Relaxed structures from a DFT study of these cases:
- an O vacancy with added H near the interface of amorphous HfO2 on amorphous InGa3Zn2O8
- an O vacancy near the interface of amorphous HfO2 on amorphous InGa3Zn2O8

They can include metastable forms and reference structures, such as a clean host or a free molecule. Learned potentials proposed many of the starting structures, and made any amorphous part.

A periodic cell (Ga30HHf40In10O159Zn20, charge +1), relaxed in HSE06:
260
Lattice="11 0 0 0 11 0 0 0 25.96" pbc="T T T"
O 6.274 8.396 0.008
Ga 0.851 4.853 0.18
O 0.626 1.344 0.393
Ga 1.797 9.362 0.565
O 4.5 5.748 0.728
O 4.288 10.984 0.665
O 0.49 8.085 0.843
O 10.265 5.848 0.944
O 3.433 8.459 0.915
Zn 4.754 1.889 0.989
In 9.741 2.431 1.1
O 7.704 9.962 1.304
Zn 7.283 0.846 1.706
O 1.816 5.508 1.669
O 7.172 5.85 1.706
Zn 7.062 7.962 1.784
In 9.773 9.8 1.836
O 1.028 10.371 1.953
Ga 1.394 1.288 2.143
O 6.206 2.613 2.142
Zn 5.692 4.576 2.074
Ga 4.487 9.767 2.099
O 3.143 2.021 2.189
Ga 0.5 6.769 2.267
O 0.583 3.02 2.404
O 9.004 7.777 2.352
O 9.337 0.851 2.474
O 8.893 3.721 2.543
Ga 8.885 5.607 2.53
In 3.456 6.758 2.453
Zn 2.606 3.839 2.703
O 5.205 8.067 2.873
O 5.765 0.04 2.991
O 1.71 7.844 3.151
O 4.218 4.896 3.373
O 10.582 5.785 3.549
O 3.33 10.166 3.478
Zn 7.534 2.886 3.608
Zn 4.046 1.008 3.702
Ga 1.501 9.651 3.729
Ga 0.151 4.062 3.894
O 10.283 9.626 3.986
O 1.158 0.742 4.09
O 8.173 6.03 4.302
In 10.071 0.776 4.5
In 9.032 7.939 4.492
Ga 6.728 10.617 4.472
O 1.885 4.262 4.579
Ga 5.434 7.843 4.725
O 7.077 8.855 4.692
O 3.473 6.879 4.873
O 8.011 0.919 4.955
O 10.228 2.943 5.028
O 6.613 3.54 5.116
Ga 3.453 5.035 5.168
O 3.69 1.946 5.288
Ga 7.212 5.176 5.564
O 1.609 9.298 5.589
O 5.89 6.414 5.746
O 5.861 0.178 6
In 1.906 1.232 6.012
Ga 2.742 8.002 6.102
Zn 5.061 2.901 6.18
O 9.722 7.872 6.448
O 4.552 8.65 6.362
O 10.783 0.299 6.565
Zn 10.994 9.301 6.66
Ga 7.424 1.068 6.756
Ga 10.434 3.364 6.793
O 4.075 4.528 6.86
Ga 4.718 10.334 7.123
O 1.038 2.611 7.309
O 10.535 5.114 7.263
O 7.938 5.153 7.289
O 3.023 0.003 7.4
Zn 5.611 7.174 7.456
O 6.3 2.276 7.583
O 9.078 2.291 7.577
Ga 9.151 6.557 7.596
O 2.045 7.369 7.679
O 8.276 10.731 7.8
Ga 9.889 0.612 8.19
O 7.401 7.613 8.204
Zn 0.903 5.849 8.284
O 5.745 10.316 8.648
In 7.684 3.557 8.669
O 0.395 9.768 8.659
Ga 4.229 4.661 8.806
Ga 7.441 9.367 8.811
Ga 2.175 10.328 8.892
Zn 1.767 2.661 9.009
O 4.595 6.625 9.001
Zn 5.417 1.536 9.194
O 3.764 2.86 9.172
O 10.181 6.842 9.22
Ga 2.857 7.358 9.384
O 3.436 9.152 9.548
O 6.026 4.579 9.605
O 2.356 5.444 9.581
O 1.918 0.77 9.963
O 9.848 0.926 10.031
Ga 10.752 8.602 9.98
O 7.111 2.039 10.104
O 8.96 9.189 10.114
In 6.686 6.544 10.181
O 8.883 4.042 10.462
O 6.479 8.766 10.49
O 1.37 7.813 10.589
Ga 4.886 9.841 10.575
O 1.089 3.161 10.737
Ga 9.326 5.865 10.697
O 4.788 0.649 10.784
Ga 8.284 1.011 11.028
Zn 0.442 0.424 11.11
In 3.277 1.971 11.195
Ga 1.779 4.821 11.365
Zn 7.179 3.496 11.534
O 3.49 4.016 11.66
O 10.876 5.373 11.677
Ga 7.969 9.022 11.659
H 4.509 7.361 11.753
O 0.088 9.586 11.848
O 5.162 6.647 11.876
In 10.264 3.179 12.026
O 7.647 10.743 12.219
O 4.513 9.183 12.297
O 8.312 2.134 12.532
Ga 1.152 8.035 12.47
Ga 4.637 5.009 12.564
O 10.978 1.31 12.786
O 2.147 6.316 12.777
O 2.821 0.922 12.926
O 6.204 4.191 12.96
O 7.743 7.962 13.081
O 1.27 3.726 13.315
Zn 5.879 8.23 13.33
O 10.649 7.43 13.438
Zn 10.445 10.43 13.473
Zn 3.486 10.183 13.554
O 9.71 4.208 13.827
Hf 0.257 5.522 13.857
O 2.148 8.621 14.019
Hf 7.434 0.884 14.126
Hf 1.55 1.934 14.089
O 4.295 5.264 14.387
Zn 9.006 7.492 14.541
O 5.742 2.067 14.729
Hf 3.19 6.955 14.729
O 8.958 10.721 14.694
O 4.972 7.949 14.961
O 0.585 10.844 15.05
Hf 5.764 4.058 15.069
O 6.149 10.614 15.228
O 8.476 2.156 15.369
O 1.67 5.713 15.352
O 3.015 2.422 15.483
O 3.358 10.553 15.478
O 7.348 5.089 15.605
O 10.091 5.965 15.615
O 0.386 2.239 15.734
Hf 9.163 4.108 15.829
Hf 9.962 0.867 16.11
Hf 4.588 1.004 16.104
O 7.99 8.018 16.069
Hf 1.61 9.485 16.149
Hf 6.174 8.896 16.482
O 2.746 7.711 16.594
O 0.028 8.131 16.693
O 5.411 3.965 17.034
Hf 1.828 3.006 17.143
O 10.963 4.138 17.063
Hf 0.691 6.217 17.084
O 5.511 7.19 17.546
O 10.119 10.398 17.488
O 5.932 1.197 17.603
O 8.444 4.27 17.723
Hf 9.157 8.511 17.728
Hf 6.853 5.607 17.833
O 9.536 1.841 17.882
O 3.5 1.895 17.872
O 7.497 9.695 17.924
O 2.172 10.145 17.864
O 2.181 4.846 17.997
O 4.947 9.707 17.953
O 1.057 1.798 18.538
Hf 3.696 8.072 18.459
O 8.257 6.858 18.635
Hf 5.271 2.834 18.81
Hf 10.066 3.653 18.914
O 10.76 5.774 18.909
O 1.667 7.521 18.974
Hf 6.403 10.949 19.238
Hf 10.067 0.423 19.255
Hf 2.667 0.523 19.317
O 6.091 4.744 19.44
O 10.141 8.449 19.532
O 3.841 6.441 19.667
O 6.907 2.088 19.796
Hf 1.778 5.629 19.922
O 4.618 0.943 19.981
O 3.248 9.418 20.086
O 8.361 10.815 20.123
O 0.78 10.788 20.151
O 0.732 3.906 20.319
O 8.857 4.532 20.265
O 9.883 2.083 20.45
O 4.19 3.445 20.438
Hf 9.463 6.513 20.441
Hf 0.969 8.779 20.515
O 6.137 9.766 20.941
O 2.354 1.617 21.129
Hf 4.725 5.326 21.202
Hf 7.58 3.281 21.281
O 0.41 6.802 21.258
O 8.053 7.695 21.305
Hf 0.555 2.303 21.546
O 2.65 5.604 21.744
Hf 8.104 9.635 21.808
Hf 4.363 9.059 21.875
O 10.275 9.483 21.926
Hf 4.197 2.018 22.013
O 6.623 4.92 21.989
O 5.284 7.194 22.006
O 2.279 8.444 22.145
O 6.212 2.161 22.503
O 9.131 5.734 22.467
O 4.216 10.974 22.526
O 8.684 2.832 22.915
O 4.224 3.979 22.904
Hf 7.232 6.691 22.943
O 0.465 3.481 23.136
Hf 1.624 6.774 23.08
O 0.424 0.942 23.237
O 7.188 8.718 23.477
O 8.671 10.755 23.489
Hf 10.659 10.155 23.741
Hf 9.646 4.385 23.861
O 3.156 1.718 24.024
O 0.329 8.211 23.97
O 4.269 8.933 24.015
Hf 7.091 2.217 24.407
O 3.094 6.369 24.404
O 0.301 5.797 24.508
O 5.78 5.978 24.463
Hf 3.919 10.868 24.565
O 6.073 0.32 24.69
Hf 1.259 2.186 24.678
O 8.466 6.608 24.727
Hf 4.13 4.493 24.79
O 8.01 3.954 25.024
O 1.922 10.302 24.971
Hf 7.492 9.954 25.142
O 5.407 3.014 25.404
Hf 10.185 7.363 25.394
Hf 4.622 7.465 25.359
O 10.656 3.501 25.53
O 2.316 3.831 25.47
O 9.595 9.416 25.498
Zn 7.204 5.506 25.799
O 8.202 1.319 25.89

A periodic cell (Ga30Hf40In10O160Zn20), relaxed in r2SCAN:
260
Lattice="11 0 0 0 11 0 0 0 25.96" pbc="T T T"
Ga 0.811 4.928 0.17
O 0.574 1.438 0.479
Ga 1.785 9.377 0.558
O 4.338 10.96 0.643
O 0.572 8.015 0.74
O 4.469 5.734 0.763
Zn 4.785 1.874 0.935
O 10.197 5.86 0.94
O 3.422 8.47 0.929
In 9.64 2.454 1.049
O 7.656 9.991 1.321
O 1.767 5.611 1.644
Zn 7.24 0.865 1.745
O 7.142 5.863 1.702
Zn 7.09 7.984 1.784
In 9.738 9.892 1.878
O 0.959 10.367 1.917
O 3.147 1.998 2.071
O 6.162 2.646 2.138
Zn 5.64 4.594 2.118
Ga 4.511 9.779 2.111
Ga 1.368 1.328 2.196
Zn 2.628 3.874 2.306
Ga 0.398 6.84 2.253
O 9.081 7.859 2.294
O 9.329 0.918 2.494
Ga 8.845 5.561 2.514
In 3.392 6.852 2.48
O 0.768 3.17 2.582
O 8.878 3.691 2.559
O 5.276 8.099 2.831
O 5.758 0.057 3.009
O 1.583 7.885 3.212
O 3.993 4.85 3.351
O 3.288 10.194 3.433
O 10.492 5.841 3.549
Zn 4.072 1.057 3.631
Zn 7.525 2.805 3.629
Ga 1.431 9.709 3.719
O 1.12 0.754 4.049
Ga 0.216 4.188 4.027
O 10.273 9.691 4.072
O 8.075 6.111 4.217
In 9.108 7.929 4.484
Ga 6.734 10.635 4.5
In 10.055 0.886 4.59
O 3.582 7.047 4.746
Ga 5.532 7.836 4.699
O 7.15 8.877 4.724
O 7.959 1.023 4.877
O 6.564 3.583 5.057
O 1.521 5.042 5.119
Ga 3.373 5.176 5.117
O 3.637 2.018 5.164
O 10.322 3.044 5.155
Ga 7.245 5.181 5.531
O 1.652 9.473 5.612
O 5.868 6.369 5.733
O 5.846 0.253 6.004
In 1.995 1.041 5.997
Ga 2.863 8.185 6.026
Zn 5.013 2.918 6.108
O 10.044 7.608 6.423
O 4.665 8.666 6.393
Zn 0.711 6.229 6.479
O 10.794 0.364 6.66
Ga 7.403 1.195 6.733
O 3.986 4.546 6.727
Zn 10.988 9.37 6.71
Ga 10.678 3.3 6.971
O 1.427 2.649 7.146
O 8.043 5.206 7.213
Ga 4.803 10.343 7.182
O 8.903 2.28 7.351
Zn 5.513 7.068 7.453
O 2.119 7.269 7.457
O 3.089 10.94 7.472
O 6.23 2.409 7.583
O 10.738 5.046 7.654
O 8.255 10.759 7.747
Ga 8.986 6.721 7.761
Ga 9.792 0.783 8.241
O 7.333 7.671 8.16
Ga 3.563 4.573 8.528
In 7.785 3.628 8.612
O 0.431 9.578 8.663
O 5.774 10.353 8.719
Ga 7.447 9.427 8.824
O 10.743 2.716 8.892
Ga 2.187 10.161 8.905
Zn 1.754 2.361 9.02
O 4.444 6.281 8.95
O 3.759 2.861 9.149
Zn 5.424 1.608 9.18
O 10.007 6.868 9.332
Ga 2.653 7.212 9.314
O 3.47 8.949 9.5
O 2.027 5.324 9.552
Ga 10.987 5.288 9.595
O 9.883 3.561 9.754
O 1.942 0.579 10.01
Ga 10.659 8.543 10.038
O 9.719 0.711 10.115
O 7.107 2.221 10.107
O 7.397 4.955 10.209
In 6.244 6.632 10.185
O 8.878 9.171 10.151
O 6.431 8.733 10.51
O 1.301 7.715 10.593
Ga 4.828 9.817 10.593
O 4.819 0.656 10.734
O 1.416 2.92 10.945
Ga 8.173 1.062 11.03
Zn 0.4 0.354 11.098
In 3.314 1.916 11.258
O 0.084 5.134 11.54
Zn 7.276 3.66 11.635
Ga 1.971 4.637 11.618
O 3.72 3.993 11.677
Ga 7.889 9.081 11.706
O 5.166 6.614 11.943
O 0.067 9.527 11.87
In 10.393 3.091 12.041
O 4.554 9.329 12.349
O 7.52 10.822 12.261
O 8.411 2.241 12.454
Ga 1.163 7.996 12.471
Ga 4.812 5.019 12.638
O 0.045 1.232 12.841
O 2.149 6.278 12.847
O 2.934 0.916 13.048
O 7.697 7.938 13.064
O 6.29 4.08 13.167
Zn 5.741 8.038 13.178
O 1.386 3.703 13.416
O 10.632 7.356 13.392
Zn 10.425 10.374 13.486
Zn 3.518 10.154 13.638
O 9.777 4.154 13.839
Hf 0.268 5.502 13.861
O 2.127 8.597 14.041
Hf 1.605 1.877 14.139
Hf 7.376 0.86 14.162
O 4.27 5.214 14.449
Zn 8.975 7.484 14.48
Hf 3.189 6.926 14.724
O 8.923 10.711 14.69
O 5.709 2.017 14.823
O 4.965 7.932 14.947
O 0.536 10.765 15.077
Hf 5.695 4.005 15.163
O 6.157 10.604 15.28
O 8.469 2.159 15.365
O 1.645 5.696 15.375
O 3.324 10.515 15.541
O 3.06 2.421 15.552
O 10.057 5.968 15.608
O 7.286 5.085 15.684
O 0.447 2.143 15.803
Hf 9.111 4.132 15.821
O 7.998 8.018 16.043
Hf 9.943 0.849 16.114
Hf 4.565 0.948 16.176
Hf 1.586 9.45 16.175
Hf 6.164 8.849 16.44
O 2.742 7.681 16.615
O 0.01 8.109 16.716
O 10.938 4.115 17.043
O 5.378 3.968 17.148
Hf 0.668 6.199 17.088
Hf 1.824 2.986 17.177
O 10.076 10.385 17.505
O 5.931 1.194 17.647
O 5.508 7.168 17.569
O 8.434 4.242 17.748
Hf 9.131 8.494 17.726
O 9.52 1.824 17.895
O 3.476 1.856 17.927
Hf 6.831 5.573 17.88
O 4.915 9.71 17.916
O 7.46 9.652 17.942
O 2.109 10.145 17.902
O 2.165 4.829 18.021
Hf 3.699 8.056 18.458
O 1.026 1.823 18.609
O 8.245 6.84 18.641
Hf 5.247 2.812 18.869
Hf 10.061 3.636 18.913
O 10.75 5.759 18.914
O 1.666 7.511 18.99
Hf 6.39 10.925 19.24
Hf 10.051 0.415 19.273
Hf 2.64 0.511 19.358
O 6.118 4.706 19.533
O 10.133 8.441 19.534
O 3.849 6.424 19.677
O 6.903 2.069 19.819
Hf 1.773 5.621 19.936
O 4.597 0.937 20.025
O 3.243 9.41 20.094
O 8.336 10.803 20.118
O 0.758 10.781 20.188
O 8.856 4.532 20.27
O 0.711 3.921 20.364
Hf 9.456 6.514 20.446
O 9.847 2.08 20.476
O 4.126 3.455 20.457
Hf 0.96 8.77 20.508
O 6.106 9.757 20.956
O 2.314 1.613 21.172
Hf 4.715 5.327 21.234
Hf 7.569 3.299 21.268
O 0.397 6.809 21.269
O 8.021 7.694 21.295
Hf 0.519 2.322 21.58
O 2.639 5.627 21.765
Hf 8.077 9.638 21.814
Hf 4.336 9.059 21.889
O 10.225 9.499 21.922
Hf 4.163 2.025 22.032
O 6.61 4.918 22.045
O 5.264 7.198 22.033
O 2.254 8.468 22.167
O 6.184 2.167 22.487
O 9.131 5.748 22.451
O 4.173 10.977 22.535
O 8.664 2.867 22.925
O 4.195 3.993 22.921
Hf 7.228 6.696 22.95
Hf 1.603 6.791 23.096
O 0.458 3.507 23.176
O 0.382 0.97 23.283
O 7.21 8.712 23.502
O 8.628 10.801 23.48
Hf 10.609 10.177 23.736
Hf 9.609 4.427 23.891
O 0.273 8.232 23.95
O 4.244 8.934 24.04
O 3.135 1.749 24.051
Hf 7.082 2.202 24.374
O 3.075 6.376 24.421
O 0.271 5.829 24.504
O 5.761 5.968 24.486
O 6.04 0.331 24.639
Hf 3.891 10.878 24.571
Hf 1.237 2.205 24.719
O 8.463 6.506 24.714
Hf 4.116 4.499 24.81
O 1.886 10.362 24.985
O 8.026 3.894 25.108
Hf 7.462 9.993 25.162
O 5.412 3.016 25.369
Hf 10.136 7.407 25.398
Hf 4.617 7.469 25.385
O 10.644 3.539 25.545
O 9.561 9.439 25.495
O 2.305 3.85 25.553
Zn 7.164 5.456 25.813
O 8.159 1.255 25.872
O 6.288 8.388 25.948
